Relaxed surfaces of CuTiNi3 (P-3m1)

Miller indices refer to the conventional cell with roughly a = 5.1 Å, c = 20.6 Å. A slab's termination, or an adsorbate's site, needn't be the most stable one. Unless it was free, the lattice is the bulk crystal's, which may come from another functional.

A (0001) slab (8 Cu, 24 Ni and 8 Ti atoms), relaxed in r2SCAN:
40
Lattice="5.0528 0 0 -2.5264 4.3758 0 0 0 33.2997" pbc="T T F"
Cu 1.258 0.726 7.39
Cu 3.795 0.726 7.39
Cu 0 2.917 7.394
Cu 2.526 2.923 7.39
Ni -1.255 2.193 9.432
Ni 1.255 2.193 9.432
Ni 0 4.366 9.432
Ti 0 0 9.561
Ni 0 1.509 11.497
Ti 2.526 1.459 11.493
Ni -1.22 3.621 11.497
Ni 1.22 3.621 11.497
Ti 0 0 13.514
Ni -1.221 2.212 13.574
Ni 1.221 2.212 13.574
Ni 0 4.327 13.574
Ni 0 1.451 15.629
Ti 2.526 1.459 15.58
Ni -1.27 3.65 15.629
Ni 1.27 3.65 15.629
Ni 1.256 0.725 17.671
Ni 3.796 0.725 17.671
Ti 0 2.917 17.72
Ni 2.526 2.925 17.671
Ni 2.526 0.048 19.726
Ni 1.305 2.164 19.726
Ni 3.748 2.164 19.726
Ti 0 0 19.785
Ni 1.307 0.754 21.803
Ni 3.746 0.754 21.803
Ti 0 2.917 21.806
Ni 2.526 2.867 21.803
Ti 0 0 23.739
Ni 2.526 0.009 23.867
Ni 1.271 2.183 23.867
Ni 3.781 2.183 23.867
Cu 0 1.452 25.91
Cu 2.526 1.459 25.906
Cu -1.269 3.65 25.91
Cu 1.269 3.65 25.91
